Relaxed structures from a DFT study of the coincidence interface of B20 CoSi(001) with bcc Ta(110)

They can include metastable forms and reference structures, such as a clean host or a free molecule. Learned potentials proposed many of the starting structures, and made any amorphous part.

A slab (Co48Si48Ta60), relaxed in r2SCAN with the first 15 atoms held:
156
Lattice="8.7644 0 0 -4.3822 13.1466 0 0 0 29.6621" pbc="T T F"
Ta 1.023 1.315 23.662
Ta 3.944 1.315 23.662
Ta 6.865 1.315 23.662
Ta 0.146 3.944 23.662
Ta 3.068 3.944 23.662
Ta 5.989 3.944 23.662
Ta -0.73 6.573 23.662
Ta 2.191 6.573 23.662
Ta 5.113 6.573 23.662
Ta -1.607 9.203 23.662
Ta 1.315 9.203 23.662
Ta 4.236 9.203 23.662
Ta -2.483 11.832 23.662
Ta 0.438 11.832 23.662
Ta 3.36 11.832 23.662
Si -0.586 11.587 7.317
Si 3.792 11.586 7.318
Co 0.219 0.631 7.397
Co 4.603 0.633 7.394
Si -0.59 2.817 7.389
Si 3.791 2.818 7.389
Co 0.223 4.984 7.438
Co 4.604 4.982 7.441
Si -0.59 7.165 7.363
Si 3.793 7.165 7.364
Co 0.217 9.356 7.374
Co 4.599 9.359 7.375
Si -1.979 9.295 7.936
Si 2.402 9.296 7.938
Si 2.409 0.571 7.962
Si 6.791 0.569 7.966
Si 2.411 4.924 7.999
Si 6.792 4.923 7.996
Co -2.82 11.549 8.141
Co 1.563 11.548 8.149
Co 1.565 2.792 8.23
Co 5.945 2.791 8.231
Co 1.566 7.138 8.207
Co 5.948 7.138 8.204
Co -0.679 10.629 9.422
Co 3.691 10.628 9.426
Co 3.694 1.876 9.51
Co 8.078 1.879 9.511
Si 0.201 4.095 9.542
Si 4.576 4.09 9.549
Co -0.687 6.234 9.504
Co 3.701 6.239 9.51
Si 0.194 8.457 9.465
Si 4.579 8.465 9.463
Si -4.182 12.866 9.465
Si 0.208 12.88 9.464
Si -2.816 10.639 10.211
Si 1.563 10.646 10.239
Si 1.564 1.909 10.337
Si 5.943 1.902 10.329
Si 1.567 6.257 10.329
Si 5.944 6.257 10.339
Co -1.931 8.38 10.331
Co 2.456 8.405 10.329
Co -1.935 12.834 10.31
Co 2.444 12.811 10.318
Co 2.447 4.028 10.434
Co 6.831 4.043 10.418
Co 0.244 0.582 11.619
Co 4.605 0.591 11.645
Co 0.263 9.322 11.578
Co 4.629 9.35 11.569
Si -0.608 11.511 11.582
Si 3.724 11.462 11.649
Co 0.247 4.968 11.698
Co 4.644 4.961 11.706
Si 3.783 7.128 11.733
Si -0.609 2.75 11.766
Si 3.723 2.71 11.812
Si -0.646 7.064 11.769
Si -1.998 9.265 12.396
Si 2.412 9.302 12.432
Co -2.882 11.518 12.373
Si 2.402 0.528 12.499
Si 6.76 0.517 12.459
Co 1.523 7.135 12.55
Co 1.501 11.551 12.46
Co 5.879 2.727 12.581
Si 2.373 4.906 12.583
Si 6.795 4.91 12.589
Co 5.897 7.177 12.626
Co 1.499 2.767 12.673
Co -0.68 10.609 13.626
Co 8.087 1.776 13.846
Si -4.196 12.76 13.804
Co 3.736 6.25 13.863
Si 0.193 8.459 13.881
Co 3.704 10.555 13.853
Si 4.569 4.032 14.019
Co 3.677 1.762 14.054
Co -0.646 6.166 14.087
Si 0.18 12.774 14.125
Si -2.796 10.559 14.38
Si 0.23 4.003 14.458
Si 4.613 8.47 14.459
Si 1.379 10.597 14.512
Co 2.331 8.531 14.599
Co -2.057 12.597 14.561
Co 2.475 12.659 14.624
Si 1.432 1.626 14.721
Si 6.002 1.713 14.669
Co 6.694 3.946 14.714
Si 5.89 6.241 14.716
Si 1.683 6.35 14.732
Co -1.86 8.536 14.703
Co 2.5 4.053 14.797
Ta -0.645 10.542 16.451
Ta 4.394 13.063 16.543
Ta 4.117 5.268 16.595
Ta 0.307 7.875 16.593
Ta 2.97 0.118 16.733
Ta -0.844 2.537 16.658
Ta 4.918 2.75 16.736
Ta 2.423 10.484 16.744
Ta 5.802 0.057 16.762
Ta -1.666 5.189 16.808
Ta 3.23 7.808 16.76
Ta 5.23 10.388 16.756
Ta 2.061 2.705 16.9
Ta 1.105 5.221 16.897
Ta 6.103 7.786 16.874
Ta -1.562 9.249 19.04
Ta 1.319 9.181 19.025
Ta -2.481 11.825 19.029
Ta 0.422 11.785 19.02
Ta 3.36 11.848 19.032
Ta 1.003 1.272 19.052
Ta 3.974 1.299 19.072
Ta 6.876 1.311 19.069
Ta 0.116 3.915 19.128
Ta 5.993 3.92 19.105
Ta 3.101 3.97 19.116
Ta 5.086 6.543 19.109
Ta -0.712 6.597 19.069
Ta 2.181 6.579 19.129
Ta 4.24 9.218 19.094
Ta 2.044 2.612 21.423
Ta 4.966 2.626 21.428
Ta 7.884 2.605 21.426
Ta -1.751 5.255 21.425
Ta 1.167 5.263 21.435
Ta 4.095 5.262 21.445
Ta -2.623 7.899 21.413
Ta 0.289 7.908 21.413
Ta 3.212 7.895 21.427
Ta -3.499 10.525 21.409
Ta -0.578 10.526 21.403
Ta 2.339 10.521 21.394
Ta -1.457 13.132 21.403
Ta 1.46 13.14 21.396
Ta 4.384 13.132 21.407

A periodic cell (Co72Si72Ta60), relaxed in r2SCAN with the first 204 atoms held:
204
Lattice="8.7644 0 0.0093 -4.3822 13.1466 -0.011 -0.8524 -0.67 22.893" pbc="T T T"
Co 0.33 0.669 0.82
Co 0.232 5.13 1.068
Co 4.546 0.583 0.911
Si -0.451 2.933 0.88
Si 3.72 2.873 0.937
Si 3.645 11.363 0.87
Si -0.532 11.468 0.908
Co 4.756 5.1 0.991
Co 4.485 9.176 0.998
Co 0.264 9.265 0.962
Si -0.78 7.162 1.14
Si 6.836 0.598 1.187
Si 3.806 7.11 1.221
Si -2.02 9.324 1.235
Co 5.967 2.77 1.538
Si 2.469 4.988 1.534
Si 2.406 0.554 1.604
Co -2.895 11.509 1.566
Si 2.37 9.261 1.732
Co 1.55 11.56 1.749
Co 1.597 2.863 1.804
Si 6.825 4.94 1.812
Co 1.536 7.133 1.816
Co 5.92 7.207 1.983
Co -0.658 1.852 2.963
Co 3.76 1.868 3.031
Co -0.681 10.579 3.009
Si -4.163 12.858 2.991
Si 4.654 4.057 3.125
Co 3.744 10.612 3.052
Si 0.234 12.844 3.088
Si 0.239 4.091 3.177
Co -0.652 6.242 3.22
Co 3.735 6.162 3.206
Si 0.206 8.457 3.168
Si 4.609 8.472 3.241
Si 5.996 1.87 3.817
Si -2.795 10.651 3.841
Si 1.598 1.885 3.885
Si 1.582 10.661 3.898
Co -1.929 12.79 3.91
Co 2.495 4.01 4.023
Co 6.842 4.009 4.014
Si 1.592 6.251 3.979
Si 5.978 6.26 4.047
Co 2.451 8.404 4.027
Co 2.489 12.793 3.953
Co -1.901 8.413 4.081
Co 0.277 0.576 5.201
Co 4.664 0.58 5.215
Si -0.59 2.695 5.292
Si 3.803 2.7 5.316
Co 0.283 4.932 5.325
Co 4.664 4.918 5.322
Co 0.274 9.353 5.276
Co 4.658 9.357 5.297
Si -0.608 11.487 5.259
Si 3.789 11.495 5.275
Si -0.594 7.094 5.392
Si 3.777 7.082 5.376
Si 2.422 0.533 6.091
Si 6.807 0.537 6.098
Si -1.974 9.291 6.147
Si 2.406 9.286 6.134
Co -2.839 11.546 6.137
Co 1.535 11.542 6.143
Co 1.545 2.755 6.183
Co 5.933 2.753 6.188
Si 2.427 4.88 6.176
Si 6.808 4.875 6.184
Co 1.55 7.124 6.227
Co 5.919 7.123 6.241
Co -0.641 10.622 7.415
Co 3.728 10.621 7.415
Co 3.733 1.847 7.462
Co -0.645 1.85 7.456
Co -0.647 6.203 7.507
Co 3.737 6.204 7.513
Si 0.222 8.453 7.512
Si 4.599 8.459 7.514
Si -4.155 12.865 7.46
Si 0.233 12.876 7.469
Si 0.236 4.068 7.562
Si 4.613 4.063 7.569
Si -2.79 10.655 8.249
Si 1.6 1.906 8.342
Si 5.98 1.899 8.335
Si 1.592 10.659 8.277
Co -1.914 12.834 8.321
Co 2.467 12.812 8.327
Co 2.469 4.017 8.447
Co 6.852 4.031 8.436
Si 1.602 6.257 8.375
Si 5.978 6.254 8.391
Co -1.911 8.379 8.368
Co 2.471 8.405 8.367
Co 0.278 0.586 9.621
Co 4.641 0.594 9.641
Co 0.296 9.327 9.604
Co 4.662 9.355 9.595
Si -0.577 11.512 9.597
Co 0.283 4.959 9.712
Co 4.675 4.951 9.721
Si 3.757 11.464 9.663
Si -0.574 2.741 9.763
Si 3.76 2.704 9.817
Si -0.61 7.059 9.799
Si 3.815 7.122 9.762
Si -1.967 9.26 10.432
Co -2.846 11.519 10.393
Si 2.437 0.529 10.52
Si 6.794 0.518 10.484
Si 2.445 9.301 10.468
Co 1.536 11.553 10.477
Co 5.916 2.724 10.593
Si -1.933 4.902 10.606
Si 2.408 4.898 10.608
Co 1.557 7.13 10.582
Co -2.832 7.17 10.645
Co 1.536 2.763 10.682
Co -0.645 10.609 11.645
Si -4.16 12.764 11.804
Co -0.637 1.774 11.85
Co 3.771 6.241 11.892
Si 0.225 8.458 11.92
Co 3.741 10.557 11.877
Si 4.604 4.026 12.042
Co 3.718 1.761 12.053
Co -0.61 6.16 12.109
Si 0.217 12.778 12.131
Si -2.762 10.563 12.401
Si 0.264 3.996 12.477
Si 4.641 8.467 12.509
Si 1.415 10.605 12.532
Co 2.362 8.532 12.63
Co -2.016 12.599 12.57
Co 2.51 12.664 12.632
Si 1.474 1.627 12.737
Si 6.038 1.715 12.683
Co 6.729 3.942 12.739
Si 5.925 6.232 12.746
Co -1.832 8.535 12.733
Co 2.533 4.04 12.821
Si 1.718 6.347 12.763
Ta 0.048 -0.092 14.546
Ta -0.611 10.518 14.468
Ta 4.152 5.252 14.632
Ta 0.333 7.85 14.629
Ta 3.001 0.106 14.741
Ta -0.817 2.533 14.683
Ta 5.84 0.049 14.768
Ta 4.954 2.739 14.76
Ta -1.642 5.179 14.848
Ta 3.249 7.787 14.798
Ta -3.503 10.363 14.768
Ta 2.458 10.468 14.764
Ta 2.098 2.702 14.925
Ta 1.136 5.211 14.922
Ta -2.628 7.768 14.908
Ta 1.357 9.155 17.05
Ta -2.45 11.809 17.031
Ta 0.454 11.764 17.012
Ta 3.396 11.827 17.031
Ta 1.042 1.27 17.057
Ta 4.008 1.296 17.082
Ta 6.9 1.31 17.071
Ta -0.684 6.572 17.14
Ta -1.532 9.212 17.071
Ta 4.272 9.181 17.119
Ta 0.154 3.909 17.167
Ta 6.023 3.929 17.165
Ta 3.139 3.963 17.174
Ta 5.125 6.526 17.17
Ta 2.209 6.561 17.184
Ta 5.841 -0.038 19.335
Ta 0.064 -0.003 19.369
Ta 2.952 -0.046 19.379
Ta -0.858 2.595 19.412
Ta 2.056 2.573 19.437
Ta -3.442 10.507 19.4
Ta -0.53 10.519 19.37
Ta 2.364 10.478 19.395
Ta 5.005 2.639 19.473
Ta -1.718 5.221 19.532
Ta 1.193 5.25 19.461
Ta 4.153 5.281 19.533
Ta -2.606 7.841 19.463
Ta 0.331 7.904 19.46
Ta 3.253 7.88 19.472
Ta 6.814 1.23 21.595
Ta 3.39 11.872 21.606
Ta 4.036 1.223 21.696
Ta 3.067 3.836 21.701
Ta -1.591 9.248 21.657
Ta 4.35 9.303 21.736
Ta 0.177 3.867 21.806
Ta 2.211 6.533 21.753
Ta -0.606 6.578 21.781
Ta 0.454 11.748 21.814
Ta -2.513 11.923 21.802
Ta 1.081 1.313 21.914
Ta 1.364 9.167 21.9
Ta 6.048 3.891 21.996
Ta 5.11 6.6 22.067

A periodic cell (Co72Si72Ta60), relaxed in r2SCAN with the first 39 atoms held:
204
Lattice="8.7644 0 0 -4.3822 13.1466 0 -0.8282 -0.6811 22.8936" pbc="T T T"
Co 0.33 0.669 0.82
Co 4.546 0.583 0.911
Si -0.451 2.933 0.889
Si 3.72 2.873 0.937
Si 3.645 11.363 0.87
Si -0.532 11.468 0.908
Co 4.756 5.1 0.991
Co 4.485 9.176 0.998
Co 0.264 9.265 0.962
Co 0.232 5.13 1.068
Si -0.78 7.162 1.14
Si 6.836 0.598 1.176
Si 3.806 7.11 1.221
Si -2.02 9.324 1.235
Co 5.967 2.77 1.538
Si 2.469 4.988 1.534
Si 2.406 0.554 1.593
Co -2.895 11.509 1.566
Si 2.37 9.261 1.732
Co 1.55 11.56 1.749
Co 1.597 2.863 1.804
Si 6.825 4.94 1.812
Co 1.536 7.133 1.816
Co 5.92 7.207 1.983
Ta 6.814 1.23 21.595
Ta 3.39 11.872 21.606
Ta 4.036 1.223 21.696
Ta 3.067 3.836 21.701
Ta -1.591 9.248 21.657
Ta 4.35 9.303 21.736
Ta 0.177 3.867 21.806
Ta 2.211 6.533 21.753
Ta -0.606 6.578 21.781
Ta 0.454 11.748 21.814
Ta -2.513 11.923 21.802
Ta 1.081 1.313 21.914
Ta 1.364 9.167 21.9
Ta 6.048 3.891 21.996
Ta 5.11 6.6 22.067
Co -0.658 1.852 2.972
Co 3.76 1.868 3.031
Co -0.681 10.578 3.009
Si -4.163 12.858 3
Si 4.654 4.057 3.125
Co 3.744 10.612 3.052
Si 0.234 12.844 3.088
Si 0.239 4.091 3.176
Co -0.651 6.242 3.22
Co 3.735 6.162 3.206
Si 0.206 8.457 3.168
Si 4.609 8.472 3.241
Si 5.996 1.87 3.817
Si -2.795 10.651 3.841
Si 1.598 1.885 3.885
Si 1.582 10.661 3.898
Co -1.929 12.79 3.91
Co 2.495 4.01 4.023
Co 6.843 4.009 4.014
Si 1.592 6.251 3.979
Si 5.978 6.26 4.047
Co 2.451 8.404 4.027
Co 2.489 12.793 3.953
Co -1.901 8.413 4.081
Co 0.277 0.576 5.201
Co 4.664 0.579 5.215
Si -0.59 2.694 5.302
Si 3.803 2.7 5.316
Co 0.283 4.932 5.325
Co 4.664 4.918 5.322
Co 0.275 9.352 5.276
Co 4.659 9.356 5.297
Si -0.607 11.487 5.259
Si 3.79 11.495 5.275
Si -0.594 7.093 5.392
Si 3.777 7.082 5.376
Si 2.422 0.533 6.08
Si 6.807 0.537 6.086
Si -1.973 9.291 6.147
Si 2.406 9.286 6.134
Co -2.839 11.546 6.136
Co 1.535 11.542 6.143
Co 1.545 2.755 6.183
Co 5.933 2.753 6.188
Si 2.427 4.88 6.176
Si 6.808 4.875 6.183
Co 1.55 7.124 6.227
Co 5.92 7.123 6.241
Co -0.64 10.622 7.415
Co 3.728 10.621 7.415
Co 3.733 1.847 7.462
Co -0.644 1.85 7.465
Co -0.647 6.203 7.507
Co 3.738 6.204 7.513
Si 0.223 8.453 7.512
Si 4.599 8.459 7.514
Si -4.154 12.865 7.469
Si 0.233 12.876 7.469
Si 0.236 4.068 7.562
Si 4.613 4.063 7.569
Si -2.79 10.655 8.249
Si 1.601 1.906 8.342
Si 5.981 1.899 8.335
Si 1.593 10.659 8.277
Co -1.914 12.834 8.321
Co 2.467 12.812 8.327
Co 2.47 4.017 8.447
Co 6.852 4.03 8.436
Si 1.602 6.256 8.375
Si 5.979 6.254 8.391
Co -1.911 8.379 8.368
Co 2.472 8.405 8.367
Co 0.278 0.585 9.621
Co 4.642 0.594 9.642
Co 0.296 9.326 9.604
Co 4.662 9.355 9.595
Si -0.577 11.512 9.597
Co 0.283 4.958 9.712
Co 4.675 4.95 9.72
Si 3.757 11.464 9.664
Si -0.574 2.74 9.773
Si 3.76 2.704 9.817
Si -0.61 7.059 9.798
Si 3.815 7.122 9.762
Si -1.967 9.26 10.431
Co -2.845 11.519 10.393
Si 2.437 0.528 10.509
Si 6.794 0.518 10.473
Si 2.446 9.3 10.468
Co 1.536 11.553 10.477
Co 5.916 2.724 10.594
Si -1.933 4.901 10.615
Si 2.408 4.898 10.607
Co 1.558 7.13 10.582
Co 1.537 2.763 10.682
Co -2.832 7.17 10.654
Co -0.645 10.609 11.645
Si -4.159 12.764 11.814
Co -0.637 1.774 11.86
Co 3.771 6.24 11.892
Si 0.225 8.458 11.919
Co 3.741 10.556 11.877
Si 4.604 4.026 12.042
Co 3.718 1.761 12.053
Co -0.61 6.16 12.107
Si 0.217 12.777 12.131
Si -2.762 10.562 12.401
Si 0.264 3.996 12.475
Si 4.642 8.466 12.509
Si 1.415 10.604 12.532
Co 2.362 8.532 12.629
Co -2.015 12.599 12.571
Co 2.511 12.663 12.632
Si 1.475 1.627 12.738
Si 6.038 1.714 12.683
Co 6.73 3.942 12.739
Si 5.925 6.232 12.746
Co -1.831 8.535 12.733
Co 2.533 4.04 12.821
Si 1.718 6.347 12.763
Ta 0.049 -0.09 14.545
Ta -0.611 10.519 14.468
Ta 4.152 5.253 14.632
Ta 0.332 7.85 14.628
Ta 3.001 0.107 14.741
Ta -0.817 2.533 14.682
Ta 5.839 0.05 14.767
Ta 4.954 2.739 14.76
Ta -1.641 5.18 14.848
Ta 3.249 7.787 14.797
Ta -3.503 10.365 14.767
Ta 2.458 10.469 14.764
Ta 2.098 2.702 14.926
Ta 1.136 5.211 14.922
Ta -2.627 7.769 14.908
Ta 1.356 9.156 17.05
Ta -2.45 11.809 17.031
Ta 0.454 11.764 17.012
Ta 3.396 11.828 17.031
Ta 1.042 1.27 17.057
Ta 4.008 1.296 17.081
Ta 6.9 1.31 17.071
Ta -0.684 6.573 17.141
Ta -1.533 9.212 17.071
Ta 4.272 9.182 17.118
Ta 0.154 3.909 17.167
Ta 6.023 3.929 17.165
Ta 3.139 3.964 17.174
Ta 5.125 6.527 17.169
Ta 2.209 6.562 17.183
Ta 5.841 -0.038 19.335
Ta 0.064 -0.003 19.369
Ta 2.952 -0.046 19.379
Ta -0.858 2.596 19.412
Ta 2.056 2.574 19.437
Ta -3.442 10.507 19.4
Ta -0.53 10.519 19.369
Ta 2.364 10.479 19.395
Ta 5.006 2.638 19.473
Ta -1.718 5.221 19.532
Ta 1.193 5.25 19.46
Ta 4.154 5.281 19.533
Ta -2.606 7.842 19.463
Ta 0.331 7.905 19.46
Ta 3.253 7.881 19.472

A slab (Co72Si72Ta60), relaxed in r2SCAN with the first 39 atoms held:
204
Lattice="8.7644 0 0 -4.3822 13.1466 0 0 0 34.2461" pbc="T T F"
Ta 6.814 1.23 13.626
Ta 3.39 11.872 13.638
Ta 4.036 1.223 13.727
Ta 3.067 3.836 13.733
Ta -1.591 9.248 13.689
Ta 0.177 3.867 13.837
Ta 2.211 6.533 13.784
Ta -0.606 6.578 13.812
Ta 4.35 9.303 13.767
Ta 0.454 11.748 13.845
Ta -2.513 11.923 13.833
Ta 1.081 1.313 13.945
Ta 1.364 9.167 13.932
Ta 6.048 3.891 14.027
Ta 5.11 6.6 14.098
Co 3.884 13.134 15.745
Si 7.485 2.252 15.814
Si 2.817 10.682 15.796
Si -1.36 10.786 15.833
Co -0.665 13.049 15.836
Si 2.891 2.192 15.863
Co 3.928 4.419 15.916
Co 3.657 8.494 15.924
Co -0.564 8.584 15.887
Co -0.596 4.449 15.993
Si 2.978 6.429 16.146
Si -1.608 6.481 16.065
Si 1.626 13.064 16.101
Si -2.849 8.643 16.16
Co 5.139 2.089 16.463
Si 1.641 4.307 16.46
Co 5.042 10.828 16.491
Si -2.805 13.02 16.519
Co 0.769 2.182 16.729
Si 5.997 4.259 16.737
Co 0.708 6.452 16.741
Si 1.542 8.58 16.657
Co 0.722 10.879 16.674
Co 5.092 6.525 16.908
Ta -0.847 2.619 6.883
Ta 2.088 2.631 6.884
Ta 4.996 2.625 6.88
Ta -1.718 5.247 6.903
Ta 1.205 5.247 6.896
Ta 4.127 5.24 6.908
Ta -2.591 7.859 6.894
Ta 0.319 7.851 6.889
Ta 3.241 7.858 6.899
Ta -3.476 10.482 6.862
Ta -0.554 10.479 6.868
Ta 2.38 10.506 6.868
Ta -4.355 13.118 6.852
Ta -1.42 13.133 6.861
Ta 1.498 13.145 6.851
Ta 1.062 1.305 9.09
Ta 3.978 1.301 9.111
Ta 6.898 1.308 9.098
Ta 0.18 3.93 9.14
Ta -1.573 9.178 9.129
Ta 1.352 9.176 9.115
Ta 4.273 9.168 9.125
Ta -2.453 11.816 9.089
Ta 0.466 11.804 9.085
Ta 3.394 11.806 9.102
Ta 3.108 3.938 9.163
Ta 6.021 3.942 9.157
Ta -0.699 6.552 9.171
Ta 2.224 6.558 9.156
Ta 5.149 6.552 9.163
Ta 0.068 0.017 11.42
Ta -0.854 2.624 11.439
Ta -3.45 10.5 11.44
Ta -0.534 10.509 11.423
Ta -1.435 13.108 11.428
Ta 1.458 13.112 11.392
Ta 2.059 2.586 11.462
Ta 5.008 2.645 11.5
Ta 1.202 5.246 11.474
Ta 4.149 5.279 11.544
Ta 6.151 7.825 11.499
Ta 0.334 7.885 11.5
Ta 3.254 7.871 11.5
Ta 2.358 10.468 11.458
Ta -1.723 5.219 11.555
Co 7.276 1.164 17.895
Co -1.513 9.897 17.938
Si 3.77 12.171 17.928
Co 2.931 1.181 17.955
Si 3.824 3.374 18.044
Co 2.914 9.93 17.981
Si -0.598 12.156 18.017
Si -0.591 3.408 18.096
Co 2.904 5.483 18.129
Co -1.482 5.564 18.143
Si -0.624 7.779 18.097
Si 3.78 7.794 18.169
Si 5.165 1.179 18.742
Si 0.767 1.194 18.808
Si 0.752 9.979 18.83
Si 5.138 9.969 18.775
Co -2.759 12.1 18.841
Co 1.665 3.325 18.94
Co 6.013 3.323 18.93
Si 0.761 5.575 18.901
Co 1.659 12.102 18.886
Si 5.149 5.584 18.969
Co 1.62 7.73 18.956
Co 6.032 7.74 19.012
Co -0.549 13.031 20.147
Co 3.831 13.029 20.13
Si 2.97 2.007 20.23
Si 7.342 2.002 20.213
Co 3.834 4.237 20.229
Co -0.549 4.251 20.235
Co -0.557 8.678 20.21
Co 3.826 8.679 20.232
Si -1.442 10.8 20.205
Si 2.958 10.807 20.221
Si -1.423 6.422 20.313
Si 2.946 6.41 20.295
Si -2.792 12.978 21.016
Si 1.59 12.984 21.02
Co 0.712 2.059 21.093
Co 5.101 2.059 21.095
Si 1.594 4.201 21.079
Si 5.978 4.195 21.088
Co 0.715 6.459 21.145
Si -2.806 8.621 21.089
Si 1.578 8.612 21.077
Co 0.704 10.85 21.092
Co 5.095 10.855 21.089
Co 5.086 6.458 21.159
Co 2.908 1.145 22.372
Co 7.292 1.147 22.371
Co -1.476 5.532 22.416
Co 2.903 5.53 22.415
Co -1.475 9.938 22.382
Co 2.905 9.937 22.381
Si -0.605 12.165 22.419
Si 3.778 12.167 22.418
Si -0.6 3.38 22.45
Si 3.782 3.38 22.451
Si -0.606 7.791 22.458
Si 3.771 7.788 22.462
Si 0.769 1.196 23.238
Si 5.152 1.196 23.239
Si 0.762 9.978 23.246
Si 5.144 9.98 23.246
Co 1.635 3.34 23.307
Co 6.018 3.34 23.31
Si 0.768 5.583 23.272
Si 5.15 5.582 23.277
Co 1.632 7.739 23.313
Co 6.017 7.74 23.315
Co -2.747 12.117 23.284
Co 1.636 12.116 23.283
Si 2.957 2.024 24.64
Si 7.339 2.023 24.64
Co -0.544 4.26 24.59
Co 3.837 4.259 24.592
Co -0.545 8.656 24.589
Co 3.837 8.656 24.589
Si -1.429 10.802 24.639
Si 2.953 10.802 24.639
Co -0.546 13.029 24.571
Co 3.837 13.029 24.572
Si -1.426 6.416 24.657
Si 2.954 6.415 24.656
Si -2.793 12.973 25.446
Si 1.589 12.972 25.446
Co 0.71 2.051 25.46
Co 5.092 2.051 25.461
Si 1.59 4.204 25.462
Si 5.972 4.204 25.463
Co 0.71 6.437 25.475
Co 5.091 6.438 25.474
Si -2.795 8.595 25.462
Si 1.587 8.594 25.462
Co 0.709 10.823 25.46
Co 5.091 10.823 25.461
Co 2.953 1.141 26.746
Co 7.335 1.14 26.746
Co -1.43 9.913 26.749
Co 2.951 9.913 26.749
Co -1.43 5.524 26.759
Co 2.952 5.525 26.759
Si -0.588 3.368 26.974
Si 3.794 3.368 26.976
Si -0.59 7.758 26.98
Si 3.792 7.759 26.978
Si -0.588 12.139 26.97
Si 3.795 12.138 26.971
Co 1.606 3.308 27.546
Co 5.988 3.308 27.547
Co 1.604 7.697 27.549
Co 5.987 7.698 27.549
Co -2.776 12.078 27.539
Co 1.606 12.078 27.538
Si 0.799 1.111 27.585
Si 5.181 1.11 27.584
Si 0.799 5.492 27.597
Si 5.181 5.493 27.597
Si 0.798 9.881 27.588
Si 5.18 9.882 27.589
